Relaxed structures from a DFT study of these cases:
- bis(ethylbenzene)molybdenum adsorbed on a full inhibitor layer of acetic acid (bound by AcOH → C2H3O2* + ½ H2; 7.4 per nm²) on bare W(110)
- the reaction [C2H3O2]* + Mo(PhEt)2 → [C2H3O2]Mo(PhEt)* + PhEt (Mo(PhEt)2 = bis(ethylbenzene)molybdenum) at a full inhibitor layer of acetic acid (bound by AcOH → C2H3O2* + ½ H2; 7.4 per nm²) on bare W(110)
- the reaction Mo(PhEt)2 → C16H19Mo* + H* (by C-H scission; Mo(PhEt)2 = bis(ethylbenzene)molybdenum) at a full inhibitor layer of acetic acid (bound by AcOH → C2H3O2* + ½ H2; 7.4 per nm²) on bare W(110)
- bis(ethylbenzene)molybdenum adsorbed on a full inhibitor layer of acetic acid (bound by AcOH → C2H3O2* + ½ H2; 7.4 per nm²), less one molecule per cell, on bare W(110)
- the reaction Mo(PhEt)2 → C16H19Mo* + H* (by C-H scission; Mo(PhEt)2 = bis(ethylbenzene)molybdenum) at a full inhibitor layer of acetic acid (bound by AcOH → C2H3O2* + ½ H2; 7.4 per nm²), less one molecule per cell, on bare W(110)
- the reaction [C2H3O2]* + Mo(PhEt)2 → [C2H3O2]Mo(PhEt)* + PhEt (Mo(PhEt)2 = bis(ethylbenzene)molybdenum) at a full inhibitor layer of acetic acid (bound by AcOH → C2H3O2* + ½ H2; 7.4 per nm²), less one molecule per cell, on bare W(110)

They can include metastable forms and reference structures, such as a clean host or a free molecule. Learned potentials proposed many of the starting structures, and made any amorphous part.

A slab (C30H43MoO22W84, net moment 0.5 μB), relaxed in r2SCAN+rVV10 with the first 42 atoms held:
180
Lattice="12.9382 0 0 -5.9863 11.47 0 0 0 32.5" pbc="T T F"
W 3.862 0.273 6
W 11.586 0.819 6
W 6.373 1.365 6
W 1.159 1.912 6
W 8.883 2.458 6
W 3.669 3.004 6
W -1.545 3.55 6
W 6.179 4.096 6
W 0.965 4.643 6
W 8.69 5.189 6
W 3.476 5.735 6
W -1.738 6.281 6
W 5.986 6.827 6
W 0.772 7.374 6
W 8.497 7.92 6
W 3.283 8.466 6
W -1.931 9.012 6
W 5.793 9.558 6
W 0.579 10.104 6
W -4.635 10.651 6
W 3.09 11.197 6
W 0 0 8.235
W 7.724 0.546 8.235
W 2.51 1.092 8.235
W 10.235 1.639 8.235
W 5.021 2.185 8.235
W -0.193 2.731 8.235
W 7.531 3.277 8.235
W 2.317 3.823 8.235
W 10.042 4.37 8.235
W 4.828 4.916 8.235
W -0.386 5.462 8.235
W 7.338 6.008 8.235
W 2.124 6.554 8.235
W -3.09 7.101 8.235
W 4.635 7.647 8.235
W -0.579 8.193 8.235
W 7.145 8.739 8.235
W 1.931 9.285 8.235
W -3.283 9.832 8.235
W 4.441 10.378 8.235
W -0.772 10.924 8.235
W -1.555 3.552 10.45
W -1.926 9.012 10.449
W 3.856 0.275 10.466
W 11.586 0.813 10.457
W 6.369 1.364 10.481
W 1.158 1.917 10.459
W 8.879 2.455 10.458
W 3.67 3.009 10.467
W 6.17 4.092 10.478
W 0.973 4.64 10.465
W 8.679 5.192 10.458
W 3.483 5.731 10.475
W -1.728 6.286 10.455
W 5.979 6.828 10.473
W 0.779 7.37 10.479
W 8.501 7.92 10.452
W 3.284 8.463 10.471
W 5.796 9.564 10.471
W 0.579 10.105 10.462
W -4.628 10.653 10.46
W 3.089 11.194 10.455
W -0.219 2.733 12.628
W 10.038 4.366 12.637
W -3.095 7.122 12.645
W 7.16 8.758 12.642
W 12.922 0.023 12.66
W 7.728 0.524 12.68
W 2.527 1.083 12.671
W 10.192 1.658 12.66
W 5.018 2.179 12.69
W 7.509 3.271 12.667
W 2.287 3.828 12.694
W 4.811 4.926 12.734
W -0.4 5.474 12.654
W 7.359 5.985 12.657
W 2.145 6.544 12.686
W 4.675 7.656 12.68
W -0.579 8.183 12.684
W 1.969 9.26 12.662
W -3.286 9.829 12.678
W 4.442 10.402 12.678
W -0.753 10.891 12.656
O 12.707 0.009 14.741
O 10.134 1.935 14.739
O -0.139 2.833 14.697
O 7.326 3.136 14.743
O 1.928 3.64 14.743
O 9.975 4.155 14.719
O -0.429 5.673 14.728
O 7.649 6.043 14.732
O -3.261 6.965 14.699
O 7.011 8.689 14.711
O 2.04 9.027 14.733
O -3.265 10.074 14.742
O -0.541 10.903 14.722
O 7.51 0.273 14.766
O 2.529 0.827 14.752
O 5.279 2.257 14.781
O 4.83 5.007 14.769
O 2.263 6.811 14.788
O 4.946 7.849 14.798
O -0.613 7.894 14.769
O 4.647 10.657 14.761
C 9.988 3.046 15.325
C 0.89 3.213 15.325
C 8.689 6.463 15.31
C -0.568 6.769 15.345
C 5.99 8.297 15.347
C -3.328 11.183 15.343
C 0.526 11.206 15.332
C 5.642 11.188 15.336
C 6.323 2.678 15.365
C 2.254 7.946 15.352
C 4.762 5.048 16.02
H 3.559 3.325 16.284
H 2.783 4.849 16.664
O 5.577 5.753 16.711
C 11.519 0.089 16.782
H 11.344 1.161 16.813
C 0.837 3.133 16.821
C 9.808 3.072 16.813
C 3.715 4.291 16.755
C 8.809 6.382 16.796
C -0.642 6.698 16.839
C 2.529 8.047 16.821
C 6.1 8.444 16.84
C 0.577 10.864 16.788
C -3.249 11.187 16.838
C 6.406 2.629 16.861
H 0.295 9.816 16.886
H 9.711 5.827 17.037
H 3.139 8.933 16.993
H 7.24 1.989 17.147
H -0.073 2.624 17.122
H 9.005 3.76 17.062
H -1.242 5.838 17.132
H 6.544 9.402 17.085
H 3.341 0.562 17.172
H 9.569 2.082 17.194
H 1.701 2.594 17.206
H 7.947 5.887 17.241
H 0.36 6.535 17.242
H 3.034 7.155 17.195
H 8.932 7.386 17.211
H 6.834 7.715 17.215
H -2.827 10.25 17.196
H 1.572 11.029 17.197
H 5.485 2.246 17.292
H 10.721 3.435 17.293
H 6.604 3.628 17.255
H 0.847 4.134 17.255
H -1.058 7.613 17.257
H 5.119 8.385 17.34
H 4.7 11.051 17.265
H -4.254 11.311 17.25
H -0.157 11.449 17.342
H 6.464 11.373 17.315
H 1.605 8.185 17.384
H 3.993 4.211 17.806
Mo 5.516 6.597 18.577
H 9.073 5.633 19.33
H 7.325 3.77 19.576
H 2.989 5.727 19.824
H 4.868 4.061 19.978
C 3.998 6.062 20.037
C 5.064 5.119 20.123
H 3.471 8.179 20.055
H 9.643 4.214 20.212
C 8.934 5.044 20.238
C 4.271 7.458 20.174
C 6.415 5.558 20.285
C 7.51 4.52 20.354
C 6.667 6.96 20.429
C 5.602 7.899 20.397
H 5.821 8.959 20.428
H 7.686 7.318 20.504
H 9.199 5.673 21.089
H 7.408 3.988 21.308

A slab (C36H50MoO20W84), relaxed in r2SCAN+rVV10 with the first 42 atoms held:
191
Lattice="12.9382 0 0 -5.9863 11.47 0 0 0 32.5" pbc="T T F"
W 3.862 0.273 6
W 11.586 0.819 6
W 6.373 1.365 6
W 1.159 1.912 6
W 8.883 2.458 6
W 3.669 3.004 6
W -1.545 3.55 6
W 6.179 4.096 6
W 0.965 4.643 6
W 8.69 5.189 6
W 3.476 5.735 6
W -1.738 6.281 6
W 5.986 6.827 6
W 0.772 7.374 6
W 8.497 7.92 6
W 3.283 8.466 6
W -1.931 9.012 6
W 5.793 9.558 6
W 0.579 10.104 6
W -4.635 10.651 6
W 3.09 11.197 6
W 0 0 8.235
W 7.724 0.546 8.235
W 2.51 1.092 8.235
W 10.235 1.639 8.235
W 5.021 2.185 8.235
W -0.193 2.731 8.235
W 7.531 3.277 8.235
W 2.317 3.823 8.235
W 10.042 4.37 8.235
W 4.828 4.916 8.235
W -0.386 5.462 8.235
W 7.338 6.008 8.235
W 2.124 6.554 8.235
W -3.09 7.101 8.235
W 4.635 7.647 8.235
W -0.579 8.193 8.235
W 7.145 8.739 8.235
W 1.931 9.285 8.235
W -3.283 9.832 8.235
W 4.441 10.378 8.235
W -0.772 10.924 8.235
W 5.973 6.814 10.45
W 3.86 0.272 10.469
W 11.595 0.814 10.47
W 6.375 1.364 10.481
W 1.154 1.918 10.469
W 8.887 2.455 10.463
W 3.671 3.006 10.454
W -1.552 3.549 10.465
W 6.18 4.089 10.466
W 0.965 4.641 10.466
W 8.684 5.191 10.463
W 3.477 5.735 10.467
W -1.739 6.288 10.47
W 0.769 7.37 10.479
W 8.496 7.924 10.465
W 3.277 8.465 10.461
W -1.931 9.015 10.46
W 5.802 9.561 10.464
W 0.576 10.108 10.465
W -4.619 10.669 10.46
W 3.093 11.192 10.452
W 7.344 6.01 12.649
W 7.162 8.752 12.55
W 7.742 0.534 12.678
W 2.521 1.089 12.661
W 10.22 1.641 12.664
W 5.015 2.201 12.681
W -0.177 2.727 12.672
W 7.513 3.286 12.672
W 2.316 3.844 12.682
W 10.041 4.351 12.662
W 4.808 4.932 12.677
W -0.412 5.472 12.668
W 2.116 6.554 12.673
W -3.113 7.12 12.683
W 4.682 7.65 12.662
W -0.595 8.192 12.686
W 1.956 9.266 12.658
W -3.291 9.833 12.707
W 4.45 10.36 12.675
W -0.748 10.904 12.665
W 6.937 11.468 12.697
O 2.531 0.887 14.719
O 10.286 1.872 14.741
O 2.107 3.726 14.746
O 4.868 5.215 14.747
O -0.449 5.686 14.743
O 7.535 6.149 14.738
O 1.979 9.046 14.728
O 4.586 10.501 14.732
O -0.511 10.965 14.732
O 7.538 0.34 14.763
O 5.233 2.371 14.763
O 0.049 2.865 14.754
O 7.301 3.211 14.753
O 10.055 4.088 14.75
O 2.156 6.824 14.774
O -3.295 6.866 14.778
O 4.813 7.449 14.77
O -0.657 7.907 14.767
O -3.194 10.144 14.783
O 6.659 11.322 14.814
C 10.225 2.984 15.342
C 1.088 3.284 15.347
C 8.625 6.378 15.343
C -0.609 6.784 15.35
C 2.13 7.955 15.346
C -3.213 11.278 15.342
C 0.549 11.296 15.341
C 6.251 2.836 15.354
C 4.88 6.325 15.353
C 5.572 10.975 15.365
H 6.981 8.471 16.598
C 6.241 2.945 16.847
C 10.371 2.968 16.832
C 1.104 3.253 16.843
H 8.599 4.91 16.836
C 8.679 5.995 16.786
C 5.001 6.284 16.844
C -0.725 6.733 16.841
C 2.31 8.046 16.83
H -4.204 8.615 16.783
H -5.206 10.039 16.842
C 0.593 11.048 16.817
C 5.386 11.105 16.846
C -2.909 11.413 16.796
H 3.811 0.741 16.908
H 10.424 0.142 17.022
H 3.164 8.698 17.026
H 0.121 10.087 17.02
H 11.21 2.329 17.099
H 6.501 3.962 17.132
H -1.378 5.908 17.117
H 5.979 5.878 17.097
C 7.776 8.995 17.138
H 0.83 2.254 17.188
H 2.091 3.516 17.216
H 0.361 3.955 17.227
H 10.534 3.969 17.22
H 9.603 6.323 17.25
H -1.11 7.674 17.233
H -2.536 10.485 17.217
H 1.62 11.061 17.176
H 2.182 0.25 17.339
H 12.191 0.179 17.312
H 5.997 0.331 17.349
H 7.005 2.287 17.266
H 9.468 2.548 17.285
H 5.264 2.688 17.252
H 4.251 5.606 17.256
H 7.837 6.421 17.324
H 0.253 6.526 17.278
H 2.475 7.067 17.27
H 4.905 7.273 17.283
H 1.438 8.512 17.283
H 5.318 10.109 17.29
C 7.644 8.843 18.655
H 7.576 7.785 18.931
H 6.724 9.318 19.013
H -2.852 7.71 19.076
C -2.89 8.732 19.438
C -4.113 9.451 19.356
H -5.088 11.329 19.819
C -4.155 10.775 19.86
H -0.802 8.768 20.041
C -1.728 9.33 19.986
C -3 11.379 20.422
C -1.783 10.657 20.476
H 2.935 0.919 20.81
H -0.901 11.113 20.909
H 6.171 7.988 21.396
Mo -3.4 9.432 21.533
H 5.917 9.638 21.94
H 8.194 6.731 22.029
C 6.255 8.649 22.263
C 8.564 7.626 22.519
C 7.694 8.733 22.686
H -2.366 6.842 22.791
C -3.024 7.689 22.947
H 4.315 8.093 23.081
C -4.738 9.909 23.304
C 5.36 8.138 23.394
H -5.388 10.77 23.423
C -2.536 8.863 23.571
H 5.665 7.139 23.709
C -3.394 9.973 23.75
H -1.501 8.921 23.885
H -3.017 10.882 24.205
H 5.426 8.794 24.265

A slab (C36H50MoO20W84), relaxed in r2SCAN+rVV10 with the first 42 atoms held:
191
Lattice="12.9382 0 0 -5.9863 11.47 0 0 0 32.5" pbc="T T F"
W 3.862 0.273 6
W 11.586 0.819 6
W 6.373 1.365 6
W 1.159 1.912 6
W 8.883 2.458 6
W 3.669 3.004 6
W -1.545 3.55 6
W 6.179 4.096 6
W 0.965 4.643 6
W 8.69 5.189 6
W 3.476 5.735 6
W -1.738 6.281 6
W 5.986 6.827 6
W 0.772 7.374 6
W 8.497 7.92 6
W 3.283 8.466 6
W -1.931 9.012 6
W 5.793 9.558 6
W 0.579 10.104 6
W -4.635 10.651 6
W 3.09 11.197 6
W 0 0 8.235
W 7.724 0.546 8.235
W 2.51 1.092 8.235
W 10.235 1.639 8.235
W 5.021 2.185 8.235
W -0.193 2.731 8.235
W 7.531 3.277 8.235
W 2.317 3.823 8.235
W 10.042 4.37 8.235
W 4.828 4.916 8.235
W -0.386 5.462 8.235
W 7.338 6.008 8.235
W 2.124 6.554 8.235
W -3.09 7.101 8.235
W 4.635 7.647 8.235
W -0.579 8.193 8.235
W 7.145 8.739 8.235
W 1.931 9.285 8.235
W -3.283 9.832 8.235
W 4.441 10.378 8.235
W -0.772 10.924 8.235
W 3.858 0.273 10.468
W 11.591 0.816 10.47
W 6.376 1.364 10.485
W 1.155 1.919 10.471
W 8.887 2.456 10.467
W 3.67 3.005 10.458
W -1.552 3.548 10.467
W 6.18 4.088 10.467
W 0.966 4.639 10.468
W 8.683 5.189 10.462
W 3.477 5.735 10.468
W -1.736 6.283 10.464
W 5.973 6.812 10.451
W 0.772 7.37 10.479
W 8.495 7.923 10.457
W 3.278 8.465 10.464
W -1.928 9.014 10.453
W 5.798 9.562 10.464
W 0.578 10.108 10.465
W -4.62 10.671 10.454
W 3.093 11.194 10.459
W 7.154 8.749 12.535
W 12.93 -0.001 12.68
W 7.736 0.533 12.687
W 2.528 1.08 12.675
W 10.219 1.646 12.677
W 5.013 2.2 12.686
W -0.18 2.724 12.679
W 7.511 3.292 12.674
W 2.316 3.837 12.686
W 10.035 4.359 12.671
W 4.811 4.935 12.68
W -0.414 5.467 12.667
W 7.345 6.012 12.656
W 2.116 6.55 12.674
W -3.109 7.114 12.653
W 4.676 7.653 12.664
W -0.591 8.191 12.68
W 1.958 9.267 12.666
W -3.293 9.831 12.685
W 4.45 10.368 12.685
W -0.756 10.901 12.662
O 2.521 0.827 14.748
O 7.298 3.222 14.747
O -0.474 5.681 14.74
O -3.297 7.01 14.732
O 1.968 9.031 14.739
O -0.556 10.966 14.724
O 7.496 0.334 14.775
O 10.241 1.897 14.752
O 5.232 2.382 14.77
O 0.046 2.851 14.763
O 2.108 3.706 14.752
O 9.991 4.115 14.757
O 4.883 5.226 14.751
O 7.531 6.301 14.758
O 2.137 6.807 14.769
O 4.793 7.457 14.768
O -0.666 7.903 14.761
O -3.289 10.072 14.76
O 4.629 10.502 14.757
O 6.728 11.26 14.777
C 8.571 6.728 15.339
C -0.659 6.778 15.342
C 0.494 11.308 15.344
C 6.25 2.854 15.355
C 10.1 3.003 15.351
C 1.089 3.263 15.353
C 4.88 6.337 15.354
C 2.091 7.932 15.351
C 5.662 10.9 15.363
C -3.345 11.19 15.352
C 6.252 2.981 16.846
C 10.085 2.987 16.847
C 1.112 3.228 16.849
C 5.003 6.305 16.846
C -0.89 6.714 16.82
C 8.509 6.979 16.815
C 2.198 7.994 16.843
C 0.486 11.097 16.824
C -3.283 11.204 16.844
C 5.645 10.908 16.861
H -1.702 6.008 17.009
H 7.588 7.513 17.047
H 0.103 10.097 17.027
H 6.607 3.975 17.115
H 5.984 5.91 17.103
H -3.572 7.566 17.133
H 3.028 8.654 17.103
H 12.117 0.339 17.235
H 3.137 0.668 17.196
H 9.665 2.048 17.206
H 0.769 2.252 17.198
H 11.115 3.063 17.206
H 2.117 3.425 17.216
H 9.517 3.832 17.232
H 0.427 3.987 17.235
H -1.145 7.695 17.214
H 6.205 10.043 17.232
H -2.705 10.356 17.207
H 4.621 10.851 17.226
H -4.3 11.127 17.242
H 1.482 11.22 17.246
H 5.777 0.323 17.297
H 6.956 2.263 17.27
H 5.258 2.812 17.254
H 4.256 5.628 17.262
H 0.002 6.335 17.322
H 2.355 7.006 17.267
H 4.895 7.3 17.271
H 1.292 8.432 17.26
H 8.489 6.032 17.363
H 8.049 9.199 18.643
H -2.526 7.699 19.476
H -0.109 8.299 19.641
C -2.239 8.723 19.693
C -4.698 9.31 19.718
C -0.866 9.061 19.788
H -5.716 11.231 19.772
C -3.253 9.7 19.893
H 8.101 8.313 20.149
C -0.487 10.393 20.086
H 6.217 9.864 20.232
H 0.562 10.655 20.168
C -2.854 11.03 20.193
C 7.224 10.278 20.305
C -1.484 11.377 20.284
H 2.382 0.324 20.358
H 4.786 0.926 20.52
H 7.437 10.481 21.356
Mo -1.883 9.656 21.73
H 8.554 7.079 22.396
H -1.964 6.817 22.848
H 7.701 8.557 22.811
C -1.937 7.865 23.127
C 8.466 7.857 23.16
H 0.231 7.969 23.151
C -0.693 8.516 23.304
C -3.159 8.574 23.286
C -3.105 9.949 23.636
C -0.654 9.893 23.633
H 0.297 10.399 23.741
H -4.031 10.504 23.748
C -1.864 10.61 23.802
H 4.145 0.197 24.043
H 7.078 6.708 24.382
C 8.029 7.233 24.487
H 8.775 6.519 24.842
H 7.913 7.999 25.256

A slab (C20H30O20W84), relaxed in r2SCAN+rVV10 with the first 42 atoms held:
154
Lattice="12.9382 0 0 -5.9863 11.47 0 0 0 25" pbc="T T F"
W 3.862 0.273 6
W 11.586 0.819 6
W 6.373 1.365 6
W 1.159 1.912 6
W 8.883 2.458 6
W 3.669 3.004 6
W -1.545 3.55 6
W 6.179 4.096 6
W 0.965 4.643 6
W 8.69 5.189 6
W 3.476 5.735 6
W -1.738 6.281 6
W 5.986 6.827 6
W 0.772 7.374 6
W 8.497 7.92 6
W 3.283 8.466 6
W -1.931 9.012 6
W 5.793 9.558 6
W 0.579 10.104 6
W -4.635 10.651 6
W 3.09 11.197 6
W 0 0 8.235
W 7.724 0.546 8.235
W 2.51 1.092 8.235
W 10.235 1.639 8.235
W 5.021 2.185 8.235
W -0.193 2.731 8.235
W 7.531 3.277 8.235
W 2.317 3.823 8.235
W 10.042 4.37 8.235
W 4.828 4.916 8.235
W -0.386 5.462 8.235
W 7.338 6.008 8.235
W 2.124 6.554 8.235
W -3.09 7.101 8.235
W 4.635 7.647 8.235
W -0.579 8.193 8.235
W 7.145 8.739 8.235
W 1.931 9.285 8.235
W -3.283 9.832 8.235
W 4.441 10.378 8.235
W -0.772 10.924 8.235
W 3.858 0.273 10.468
W 11.591 0.816 10.47
W 6.376 1.364 10.484
W 1.156 1.919 10.472
W 8.887 2.456 10.467
W 3.67 3.005 10.458
W -1.552 3.548 10.467
W 6.18 4.088 10.467
W 0.966 4.639 10.468
W 8.683 5.189 10.462
W 3.478 5.734 10.467
W -1.736 6.283 10.464
W 5.973 6.812 10.451
W 0.771 7.37 10.479
W 8.495 7.923 10.457
W 3.278 8.465 10.464
W -1.928 9.014 10.453
W 5.798 9.562 10.463
W 0.578 10.109 10.465
W -4.62 10.671 10.454
W 3.093 11.194 10.458
W 7.154 8.75 12.536
W 12.93 0 12.68
W 7.736 0.534 12.686
W 2.528 1.079 12.678
W 10.219 1.646 12.677
W 5.013 2.2 12.686
W -0.18 2.725 12.679
W 7.511 3.293 12.673
W 2.316 3.837 12.686
W 10.035 4.359 12.671
W 4.811 4.935 12.679
W -0.414 5.467 12.667
W 7.345 6.012 12.657
W 2.116 6.55 12.672
W -3.109 7.114 12.655
W 4.676 7.653 12.663
W -0.591 8.191 12.681
W 1.958 9.267 12.666
W -3.293 9.83 12.685
W 4.45 10.368 12.684
W -0.756 10.901 12.662
O 7.3 3.225 14.745
O 4.884 5.225 14.749
O -0.474 5.682 14.74
O -3.299 7.014 14.735
O 1.969 9.029 14.739
O -0.554 10.966 14.727
O 7.499 0.336 14.774
O 2.52 0.822 14.754
O 10.24 1.898 14.751
O 5.234 2.383 14.77
O 0.045 2.853 14.762
O 2.108 3.707 14.751
O 9.992 4.116 14.756
O 7.529 6.306 14.758
O 2.139 6.806 14.766
O 4.792 7.457 14.767
O -0.665 7.905 14.764
O -3.29 10.067 14.764
O 4.627 10.504 14.755
O 6.726 11.261 14.777
C 8.569 6.735 15.341
C -0.658 6.779 15.344
C 2.095 7.931 15.349
C 0.498 11.309 15.343
C 6.252 2.856 15.353
C 10.099 3.005 15.35
C 1.088 3.265 15.352
C 4.88 6.337 15.353
C 5.659 10.903 15.362
C -3.35 11.184 15.356
C 6.255 2.986 16.844
C 10.085 2.988 16.846
C 1.11 3.232 16.848
C 5.004 6.305 16.844
C -0.886 6.71 16.822
C 8.506 6.983 16.818
C 2.206 7.99 16.841
C 0.495 11.099 16.825
C 5.638 10.913 16.86
C -3.299 11.196 16.851
H -1.697 6.005 17.011
H 0.118 10.097 17.023
H 6.611 3.98 17.112
H 5.986 5.911 17.1
H 7.589 7.523 17.054
H -3.571 7.561 17.139
H 3.035 8.651 17.1
H 12.108 0.345 17.234
H 3.118 0.663 17.2
H 9.665 2.049 17.205
H 0.766 2.257 17.198
H 11.115 3.065 17.206
H 2.115 3.43 17.216
H 9.517 3.833 17.231
H 0.424 3.99 17.233
H -1.141 7.69 17.221
H 6.197 10.049 17.233
H -2.72 10.346 17.209
H 4.613 10.855 17.221
H -4.317 11.115 17.242
H 1.492 11.223 17.243
H 5.789 0.329 17.294
H 6.96 2.27 17.269
H 5.261 2.819 17.254
H 4.258 5.626 17.261
H 0.007 6.33 17.321
H 2.363 7.002 17.263
H 4.895 7.298 17.27
H 1.3 8.426 17.26
H 8.481 6.033 17.36

A slab (C20H30O20W84), relaxed in r2SCAN+rVV10 with the first 42 atoms held:
154
Lattice="12.9382 0 0 -5.9863 11.47 0 0 0 25" pbc="T T F"
W 3.862 0.273 6
W 11.586 0.819 6
W 6.373 1.365 6
W 1.159 1.912 6
W 8.883 2.458 6
W 3.669 3.004 6
W -1.545 3.55 6
W 6.179 4.096 6
W 0.965 4.643 6
W 8.69 5.189 6
W 3.476 5.735 6
W -1.738 6.281 6
W 5.986 6.827 6
W 0.772 7.374 6
W 8.497 7.92 6
W 3.283 8.466 6
W -1.931 9.012 6
W 5.793 9.558 6
W 0.579 10.104 6
W -4.635 10.651 6
W 3.09 11.197 6
W 0 0 8.235
W 7.724 0.546 8.235
W 2.51 1.092 8.235
W 10.235 1.639 8.235
W 5.021 2.185 8.235
W -0.193 2.731 8.235
W 7.531 3.277 8.235
W 2.317 3.823 8.235
W 10.042 4.37 8.235
W 4.828 4.916 8.235
W -0.386 5.462 8.235
W 7.338 6.008 8.235
W 2.124 6.554 8.235
W -3.09 7.101 8.235
W 4.635 7.647 8.235
W -0.579 8.193 8.235
W 7.145 8.739 8.235
W 1.931 9.285 8.235
W -3.283 9.832 8.235
W 4.441 10.378 8.235
W -0.772 10.924 8.235
W 3.858 0.273 10.469
W 11.591 0.817 10.469
W 6.375 1.364 10.484
W 1.156 1.919 10.472
W 8.888 2.456 10.467
W 3.67 3.005 10.459
W -1.552 3.548 10.467
W 6.179 4.088 10.467
W 0.967 4.639 10.468
W 8.684 5.19 10.462
W 3.477 5.735 10.467
W -1.736 6.284 10.464
W 5.973 6.812 10.45
W 0.771 7.37 10.479
W 8.495 7.923 10.457
W 3.278 8.465 10.464
W -1.929 9.014 10.454
W 5.798 9.561 10.463
W 0.578 10.108 10.465
W -4.62 10.672 10.454
W 3.093 11.194 10.458
W 7.154 8.75 12.536
W 12.93 -0.001 12.68
W 7.736 0.534 12.685
W 2.528 1.079 12.678
W 10.219 1.647 12.677
W 5.013 2.199 12.686
W -0.18 2.724 12.679
W 7.511 3.293 12.672
W 2.316 3.837 12.687
W 10.036 4.359 12.671
W 4.811 4.936 12.679
W -0.414 5.467 12.666
W 7.345 6.012 12.656
W 2.116 6.551 12.672
W -3.109 7.114 12.656
W 4.676 7.653 12.663
W -0.592 8.191 12.682
W 1.957 9.268 12.666
W -3.292 9.83 12.686
W 4.45 10.368 12.682
W -0.756 10.9 12.663
O 7.3 3.224 14.745
O 4.884 5.227 14.75
O -0.47 5.68 14.74
O -3.297 7.007 14.738
O 1.97 9.032 14.738
O -0.553 10.966 14.728
O 7.499 0.337 14.773
O 2.518 0.823 14.755
O 10.239 1.899 14.752
O 5.234 2.384 14.77
O 0.046 2.851 14.763
O 2.107 3.706 14.751
O 9.992 4.117 14.755
O 7.532 6.293 14.757
O 2.142 6.809 14.767
O 4.795 7.459 14.765
O -0.662 7.902 14.766
O -3.292 10.068 14.765
O 4.625 10.504 14.753
O 6.724 11.26 14.778
C 8.573 6.716 15.342
C -0.649 6.776 15.345
C 2.101 7.934 15.349
C 0.499 11.31 15.344
C 6.251 2.858 15.353
C 10.1 3.006 15.35
C 1.089 3.263 15.353
C 4.884 6.339 15.352
C 5.655 10.906 15.362
C -3.358 11.184 15.357
C 6.253 2.992 16.844
C 10.089 2.997 16.846
C 1.111 3.233 16.849
C 5.016 6.311 16.843
C -0.861 6.706 16.825
C 8.504 6.946 16.822
C 2.226 7.997 16.839
C 0.499 11.1 16.825
C 5.626 10.928 16.859
C -3.328 11.193 16.853
H -1.649 5.978 17.026
H 7.666 7.613 17.037
H 0.122 10.097 17.025
H 6.609 3.986 17.108
H 6.003 5.926 17.092
H 3.061 8.655 17.086
H 12.073 0.375 17.226
H 3.105 0.65 17.213
H 9.701 2.047 17.214
H 0.708 2.285 17.206
H 11.116 3.113 17.203
H 2.126 3.373 17.213
H 9.494 3.826 17.226
H 0.475 4.036 17.229
H -3.513 7.393 17.184
H -1.136 7.68 17.225
H 6.202 10.082 17.246
H -2.778 10.329 17.222
H 4.601 10.853 17.214
H -4.355 11.14 17.225
H 1.496 11.225 17.241
H 5.793 0.33 17.297
H 6.956 2.276 17.273
H 5.258 2.828 17.251
H 4.278 5.628 17.267
H 8.318 6.005 17.346
H 0.048 6.352 17.316
H 2.385 7.01 17.262
H 4.905 7.305 17.267
H 1.328 8.439 17.268
